Relaxed structures from a DFT study of interstitial F at the coincidence interface of tetragonal MoSi2(110) with Ti-terminated TiN(111)

They can include metastable forms and reference structures, such as a clean host or a free molecule. Learned potentials proposed many of the starting structures, and made any amorphous part.

A slab (FMo24N27Si48Ti36, net moment 4.1 μB), relaxed in r2SCAN with the first 30 atoms held:
136
Lattice="9.0347 0 0 4.4959 7.8367 0 0 0 33.79" pbc="T T F"
N 1.582 0.814 12.535
N 4.575 0.823 12.461
N 7.62 0.825 12.458
N 3.077 3.426 12.525
N 6.094 3.425 12.522
N 9.102 3.429 12.535
N 4.577 6.044 12.522
N 7.598 6.045 12.522
N 10.599 6.021 12.461
Ti 10.594 7.78 13.434
Ti 4.599 2.537 13.63
Ti 3.063 5.188 13.63
Ti 7.581 2.528 13.669
Ti 6.103 5.179 13.734
Ti 9.111 5.2 13.676
Ti 4.539 7.78 13.669
Ti 7.618 7.778 13.676
Ti 1.567 2.552 13.761
Si 3.794 1.313 15.881
Si 8.425 1.291 15.889
Si 6.064 2.585 15.906
Si 10.635 5.1 15.881
Si 3.833 6.436 15.906
Si 8.305 6.454 15.917
Mo 3.84 3.868 16.049
Mo 8.342 3.867 16.03
Mo 6.08 7.774 16.03
Mo 10.596 7.781 15.954
Si 1.594 2.567 16.229
Si 6.069 5.159 16.208
F 7.61 0.819 5.259
Ti 1.595 2.568 6.512
Ti 4.575 2.573 6.514
Ti 7.601 2.569 6.485
Ti 3.082 5.151 6.514
Ti 6.087 5.17 6.513
Ti 9.1 5.167 6.513
Ti 4.585 7.777 6.485
Ti 7.585 7.784 6.513
Ti 10.595 7.781 6.487
N 3.084 1.684 7.623
N 6.101 1.688 7.591
N 9.11 1.688 7.596
N 4.59 4.303 7.626
N 7.597 4.313 7.615
N 10.604 4.3 7.623
N 6.096 6.906 7.615
N 9.082 6.904 7.609
N 12.109 6.914 7.591
Ti 1.58 0.811 8.826
Ti 4.596 0.812 8.802
Ti 7.609 0.819 8.798
Ti 3.081 3.429 8.834
Ti 6.1 3.43 8.819
Ti 9.098 3.43 8.826
Ti 4.584 6.047 8.819
Ti 7.59 6.04 8.82
Ti 10.6 6.044 8.802
N 10.599 7.783 10.043
N 1.573 2.555 10.076
N 4.583 2.563 10.067
N 7.611 2.564 10.067
N 3.078 5.162 10.068
N 6.091 5.172 10.087
N 9.097 5.159 10.067
N 4.585 7.788 10.067
N 7.576 7.785 10.067
Ti 3.087 1.688 11.316
Ti 6.1 1.704 11.268
Ti 9.104 1.684 11.32
Ti 4.594 4.305 11.335
Ti 10.609 4.3 11.316
Ti 9.076 6.901 11.272
Ti 12.122 6.906 11.268
Ti 7.588 4.3 11.351
Ti 6.08 6.905 11.351
Si 2.71 0.594 18.234
Si 7.218 0.592 18.182
Mo 4.968 1.898 18.226
Si 7.223 3.21 18.235
Si 9.472 4.518 18.234
Mo 11.727 5.827 18.226
Si 4.952 7.131 18.235
Si 9.48 7.135 18.187
Mo 9.467 1.895 18.269
Si 2.727 3.224 18.305
Si 4.937 4.504 18.296
Mo 7.229 5.831 18.265
Si 3.853 1.252 20.504
Si 8.356 1.251 20.52
Si 1.559 2.548 20.525
Si 6.083 2.544 20.502
Mo 3.83 3.863 20.519
Mo 8.347 3.863 20.509
Si 6.101 5.178 20.525
Si 10.612 5.182 20.504
Si 3.807 6.473 20.502
Si 8.339 6.474 20.518
Mo 6.078 7.781 20.509
Mo 10.596 7.781 20.499
Si 2.702 0.592 22.775
Si 7.216 0.591 22.772
Mo 4.964 1.905 22.767
Mo 9.48 1.903 22.77
Si 2.71 3.214 22.782
Si 7.228 3.214 22.774
Si 4.951 4.512 22.783
Si 9.467 4.511 22.775
Mo 7.215 5.823 22.77
Mo 11.731 5.821 22.767
Si 4.959 7.133 22.774
Si 9.48 7.135 22.771
Mo 3.83 3.863 25.018
Mo 8.348 3.863 25.016
Mo 6.078 7.781 25.016
Mo 10.595 7.781 25.016
Si 3.854 1.26 25.057
Si 8.37 1.26 25.058
Si 1.558 2.546 25.059
Si 6.076 2.547 25.057
Si 6.103 5.179 25.059
Si 10.619 5.179 25.057
Si 3.807 6.466 25.057
Si 8.325 6.466 25.058
Mo 4.965 1.903 27.209
Mo 9.482 1.903 27.21
Mo 7.213 5.822 27.21
Mo 11.73 5.822 27.209
Si 2.682 0.581 27.292
Si 7.199 0.581 27.292
Si 2.731 3.226 27.293
Si 7.249 3.226 27.293
Si 4.93 4.499 27.293
Si 9.447 4.499 27.292
Si 4.979 7.144 27.292
Si 9.496 7.144 27.292

A slab (FMo24N27Si48Ti36, net moment 4.3 μB), relaxed in r2SCAN with the first 30 atoms held:
136
Lattice="9.0347 0 0 4.4959 7.8367 0 0 0 33.79" pbc="T T F"
N 1.582 0.814 12.535
N 4.575 0.823 12.461
N 7.62 0.825 12.458
N 3.077 3.426 12.525
N 6.094 3.425 12.522
N 9.102 3.429 12.535
N 4.577 6.044 12.522
N 7.598 6.045 12.522
N 10.599 6.021 12.461
Ti 10.594 7.78 13.434
Ti 4.599 2.537 13.63
Ti 3.063 5.188 13.63
Ti 7.581 2.528 13.669
Ti 6.103 5.179 13.734
Ti 9.111 5.2 13.676
Ti 4.539 7.78 13.669
Ti 7.618 7.778 13.676
Ti 1.567 2.552 13.761
Si 3.794 1.313 15.881
Si 8.425 1.291 15.889
Si 6.064 2.585 15.906
Si 10.635 5.1 15.881
Si 3.833 6.436 15.906
Si 8.305 6.454 15.917
Mo 3.84 3.868 16.049
Mo 8.342 3.867 16.03
Mo 6.08 7.774 16.03
Mo 10.596 7.781 15.954
Si 1.594 2.567 16.229
Si 6.069 5.159 16.208
F 12.108 6.913 5.169
Ti 1.581 2.557 6.504
Ti 4.59 2.561 6.507
Ti 7.603 2.565 6.514
Ti 3.082 5.212 6.469
Ti 6.092 5.17 6.516
Ti 9.097 5.168 6.514
Ti 4.545 7.76 6.469
Ti 7.586 7.784 6.506
Ti 10.636 7.763 6.469
N 3.085 1.689 7.611
N 6.096 1.684 7.599
N 9.117 1.684 7.604
N 4.579 4.3 7.605
N 7.598 4.3 7.613
N 10.615 4.297 7.602
N 6.081 6.918 7.606
N 9.097 6.916 7.599
N 12.11 6.911 7.68
Ti 1.579 0.814 8.823
Ti 4.597 0.815 8.8
Ti 7.608 0.832 8.807
Ti 3.081 3.434 8.818
Ti 6.097 3.432 8.82
Ti 9.102 3.431 8.826
Ti 4.593 6.034 8.825
Ti 7.591 6.036 8.82
Ti 10.591 6.031 8.806
N 10.597 7.782 10.043
N 1.578 2.556 10.072
N 4.579 2.564 10.063
N 7.611 2.565 10.068
N 3.078 5.158 10.065
N 6.091 5.172 10.086
N 9.097 5.159 10.067
N 4.587 7.788 10.067
N 7.576 7.787 10.064
Ti 3.087 1.688 11.317
Ti 6.099 1.704 11.272
Ti 9.105 1.684 11.325
Ti 4.594 4.304 11.337
Ti 10.61 4.299 11.318
Ti 9.074 6.902 11.273
Ti 12.122 6.907 11.268
Ti 7.589 4.3 11.35
Ti 6.081 6.906 11.352
Si 2.71 0.594 18.234
Si 7.218 0.592 18.182
Mo 4.968 1.898 18.226
Si 7.223 3.21 18.235
Si 9.472 4.518 18.234
Mo 11.727 5.827 18.225
Si 4.952 7.131 18.235
Si 9.48 7.135 18.187
Mo 9.467 1.895 18.269
Si 2.727 3.224 18.305
Si 4.937 4.504 18.296
Mo 7.229 5.831 18.265
Si 3.853 1.252 20.504
Si 8.356 1.251 20.52
Si 1.559 2.548 20.525
Si 6.083 2.544 20.502
Mo 3.83 3.863 20.519
Mo 8.347 3.863 20.509
Si 6.101 5.178 20.525
Si 10.612 5.182 20.504
Si 3.807 6.474 20.502
Si 8.339 6.474 20.518
Mo 6.078 7.781 20.509
Mo 10.596 7.782 20.499
Si 2.702 0.592 22.775
Si 7.216 0.591 22.772
Mo 4.964 1.905 22.767
Mo 9.48 1.902 22.77
Si 2.71 3.214 22.782
Si 7.229 3.214 22.774
Si 4.952 4.512 22.783
Si 9.467 4.511 22.775
Mo 7.215 5.823 22.77
Mo 11.731 5.821 22.767
Si 4.959 7.133 22.774
Si 9.48 7.135 22.771
Mo 3.83 3.863 25.018
Mo 8.348 3.862 25.016
Mo 6.078 7.781 25.016
Mo 10.596 7.781 25.016
Si 3.854 1.26 25.056
Si 8.37 1.259 25.058
Si 1.558 2.546 25.059
Si 6.076 2.547 25.057
Si 6.103 5.179 25.059
Si 10.619 5.178 25.056
Si 3.807 6.465 25.057
Si 8.325 6.466 25.058
Mo 4.965 1.903 27.209
Mo 9.482 1.903 27.21
Mo 7.213 5.822 27.21
Mo 11.73 5.822 27.209
Si 2.682 0.581 27.292
Si 7.199 0.581 27.291
Si 2.731 3.226 27.293
Si 7.249 3.226 27.293
Si 4.93 4.499 27.293
Si 9.447 4.499 27.292
Si 4.979 7.144 27.292
Si 9.496 7.144 27.291

A slab (FMo24N27Si48Ti36, net moment 5.3 μB), relaxed in r2SCAN with the first 30 atoms held:
136
Lattice="9.0347 0 0 4.4959 7.8367 0 0 0 33.79" pbc="T T F"
N 1.582 0.814 12.535
N 4.575 0.823 12.461
N 7.62 0.825 12.458
N 3.077 3.426 12.525
N 6.094 3.425 12.522
N 9.102 3.429 12.535
N 4.577 6.044 12.522
N 7.598 6.045 12.522
N 10.599 6.021 12.461
Ti 10.594 7.78 13.434
Ti 4.599 2.537 13.63
Ti 3.063 5.188 13.63
Ti 7.581 2.528 13.669
Ti 6.103 5.179 13.734
Ti 9.111 5.2 13.676
Ti 4.539 7.78 13.669
Ti 7.618 7.778 13.676
Ti 1.567 2.552 13.761
Si 3.794 1.313 15.881
Si 8.425 1.291 15.889
Si 6.064 2.585 15.906
Si 10.635 5.1 15.881
Si 3.833 6.436 15.906
Si 8.305 6.454 15.917
Mo 3.84 3.868 16.049
Mo 8.342 3.867 16.03
Mo 6.08 7.774 16.03
Mo 10.596 7.781 15.954
Si 1.594 2.567 16.229
Si 6.069 5.159 16.208
Ti 1.579 2.559 6.503
Ti 4.592 2.563 6.505
Ti 7.602 2.562 6.504
Ti 3.082 5.17 6.505
Ti 6.09 5.171 6.505
Ti 9.098 5.17 6.504
Ti 4.58 7.782 6.504
Ti 7.586 7.781 6.504
Ti 10.6 7.784 6.505
N 3.084 1.689 7.61
N 6.099 1.69 7.607
N 9.113 1.689 7.611
N 4.586 4.3 7.613
N 7.597 4.3 7.614
N 10.608 4.297 7.61
N 6.084 6.913 7.614
N 9.094 6.911 7.608
N 12.109 6.911 7.607
Ti 1.583 0.816 8.828
Ti 4.592 0.818 8.805
Ti 7.609 0.818 8.805
Ti 3.081 3.429 8.823
Ti 6.093 3.43 8.821
Ti 9.104 3.43 8.828
Ti 4.581 6.041 8.821
Ti 7.59 6.04 8.822
Ti 10.603 6.038 8.805
N 10.598 7.782 10.045
N 1.576 2.557 10.075
N 4.58 2.564 10.066
N 7.611 2.565 10.068
N 3.078 5.159 10.066
N 6.091 5.172 10.086
N 9.097 5.159 10.066
N 4.586 7.787 10.068
N 7.576 7.786 10.066
Ti 3.087 1.688 11.317
Ti 6.101 1.704 11.27
Ti 9.103 1.684 11.323
Ti 4.595 4.305 11.336
Ti 10.609 4.3 11.317
Ti 9.075 6.9 11.271
Ti 12.122 6.906 11.271
Ti 7.588 4.3 11.351
Ti 6.08 6.904 11.351
Si 2.71 0.594 18.234
Si 7.219 0.592 18.183
Mo 4.968 1.899 18.224
Si 7.224 3.21 18.236
Si 9.472 4.518 18.235
Mo 11.727 5.827 18.224
Si 4.952 7.131 18.236
Si 9.48 7.135 18.187
Mo 9.467 1.895 18.268
Si 2.727 3.224 18.305
Si 4.937 4.504 18.297
Mo 7.229 5.832 18.264
Si 3.854 1.253 20.505
Si 8.356 1.253 20.52
Si 1.56 2.548 20.525
Si 6.085 2.545 20.505
Mo 3.831 3.864 20.517
Mo 8.348 3.864 20.509
Si 6.102 5.178 20.525
Si 10.611 5.182 20.505
Si 3.806 6.473 20.503
Si 8.339 6.474 20.518
Mo 6.079 7.781 20.507
Mo 10.597 7.782 20.497
Si 2.703 0.593 22.77
Si 7.216 0.591 22.767
Mo 4.966 1.905 22.764
Mo 9.483 1.9 22.766
Si 2.708 3.214 22.783
Si 7.234 3.217 22.795
Si 4.952 4.512 22.778
Si 9.468 4.512 22.777
Mo 7.215 5.827 22.766
Mo 11.729 5.819 22.769
Si 4.957 7.132 22.77
Si 9.479 7.133 22.772
Si 3.853 1.258 25.046
Mo 3.829 3.861 25.012
Mo 8.339 3.857 25.012
Mo 6.077 7.78 25.004
Mo 10.594 7.781 25.01
Si 8.37 1.259 25.054
Si 6.08 2.549 25.063
Si 1.548 2.554 25.057
Si 6.103 5.178 25.055
Si 10.61 5.173 25.086
Si 3.813 6.469 25.051
Si 8.327 6.453 25.056
Mo 4.96 1.9 27.214
Mo 9.489 1.891 27.21
Mo 7.207 5.834 27.21
Mo 11.754 5.835 27.207
Si 2.692 0.587 27.259
Si 7.194 0.591 27.268
Si 2.704 3.242 27.254
Si 7.283 3.246 27.296
Si 4.936 4.49 27.269
Si 4.986 7.148 27.28
Si 9.498 7.112 27.253
Si 9.462 4.507 27.647
F 9.605 4.591 29.294

A slab (FMo24N27Si48Ti36, net moment 5.3 μB), relaxed in r2SCAN with the first 30 atoms held:
136
Lattice="9.0347 0 0 4.4959 7.8367 0 0 0 33.79" pbc="T T F"
N 1.582 0.814 12.535
N 4.575 0.823 12.461
N 7.62 0.825 12.458
N 3.077 3.426 12.525
N 6.094 3.425 12.522
N 9.102 3.429 12.535
N 4.577 6.044 12.522
N 7.598 6.045 12.522
N 10.599 6.021 12.461
Ti 10.594 7.78 13.434
Ti 4.599 2.537 13.63
Ti 3.063 5.188 13.63
Ti 7.581 2.528 13.669
Ti 6.103 5.179 13.734
Ti 9.111 5.2 13.676
Ti 4.539 7.78 13.669
Ti 7.618 7.778 13.676
Ti 1.567 2.552 13.761
Si 3.794 1.313 15.881
Si 8.425 1.291 15.889
Si 6.064 2.585 15.906
Si 10.635 5.1 15.881
Si 3.833 6.436 15.906
Si 8.305 6.454 15.917
Mo 3.84 3.868 16.049
Mo 8.342 3.867 16.03
Mo 6.08 7.774 16.03
Mo 10.596 7.781 15.954
Si 1.594 2.567 16.229
Si 6.069 5.159 16.208
Ti 1.579 2.559 6.501
Ti 4.592 2.563 6.503
Ti 7.602 2.562 6.503
Ti 3.082 5.17 6.503
Ti 6.09 5.172 6.504
Ti 9.098 5.17 6.503
Ti 4.58 7.782 6.503
Ti 7.586 7.781 6.503
Ti 10.601 7.784 6.503
N 3.084 1.689 7.609
N 6.099 1.69 7.606
N 9.113 1.69 7.61
N 4.586 4.3 7.612
N 7.598 4.3 7.612
N 10.608 4.297 7.609
N 6.084 6.913 7.612
N 9.094 6.911 7.607
N 12.109 6.911 7.606
Ti 1.583 0.816 8.827
Ti 4.592 0.818 8.803
Ti 7.609 0.818 8.804
Ti 3.081 3.428 8.822
Ti 6.093 3.43 8.821
Ti 9.105 3.429 8.827
Ti 4.581 6.041 8.821
Ti 7.59 6.04 8.821
Ti 10.603 6.038 8.804
N 10.598 7.782 10.044
N 1.576 2.557 10.074
N 4.581 2.565 10.066
N 7.611 2.565 10.068
N 3.078 5.159 10.066
N 6.091 5.172 10.086
N 9.097 5.159 10.066
N 4.586 7.787 10.068
N 7.576 7.786 10.066
Ti 3.087 1.688 11.316
Ti 6.101 1.703 11.27
Ti 9.103 1.684 11.323
Ti 4.595 4.305 11.335
Ti 10.609 4.3 11.316
Ti 9.075 6.901 11.271
Ti 12.122 6.907 11.27
Ti 7.588 4.3 11.351
Ti 6.08 6.905 11.351
Si 2.709 0.593 18.233
Si 7.218 0.592 18.18
Mo 4.968 1.898 18.229
Si 7.224 3.21 18.234
Si 9.471 4.517 18.233
Mo 11.727 5.827 18.229
Si 4.953 7.131 18.234
Si 9.481 7.135 18.186
Mo 9.468 1.895 18.271
Si 2.727 3.224 18.304
Si 4.936 4.503 18.295
Mo 7.229 5.831 18.266
Si 3.854 1.251 20.502
Si 8.358 1.252 20.521
Si 1.558 2.546 20.525
Si 6.083 2.543 20.5
Mo 3.83 3.862 20.522
Mo 8.346 3.865 20.513
Si 6.102 5.178 20.522
Si 10.612 5.182 20.502
Si 3.807 6.473 20.5
Si 8.338 6.473 20.515
Mo 6.08 7.778 20.513
Mo 10.597 7.781 20.503
Si 2.699 0.593 22.772
Si 7.217 0.591 22.774
Mo 4.964 1.904 22.773
Mo 9.48 1.902 22.773
Si 2.708 3.212 22.783
Si 7.231 3.212 22.771
Si 4.95 4.511 22.777
Si 9.466 4.507 22.772
Mo 7.215 5.822 22.781
Mo 11.731 5.82 22.773
Si 4.959 7.135 22.771
Si 9.481 7.135 22.765
Mo 8.36 3.84 25.032
Mo 3.828 3.861 25.022
Si 6.101 5.177 25.049
Si 8.326 6.466 25.048
Mo 6.065 7.802 25.032
Mo 10.597 7.781 25.02
Si 3.854 1.26 25.051
Si 8.376 1.262 25.07
Si 1.552 2.543 25.072
Si 6.075 2.546 25.051
Si 10.62 5.178 25.051
Si 3.805 6.465 25.051
Mo 4.964 1.903 27.205
Mo 7.213 5.821 27.186
Mo 11.73 5.822 27.205
Si 2.713 0.542 27.282
Si 7.173 0.566 27.268
Si 2.756 3.24 27.269
Si 7.216 3.264 27.282
Si 4.93 4.499 27.312
Si 9.429 4.546 27.282
Si 4.996 7.097 27.282
Si 9.495 7.144 27.311
Mo 9.481 1.903 27.43
F 9.482 1.903 29.348
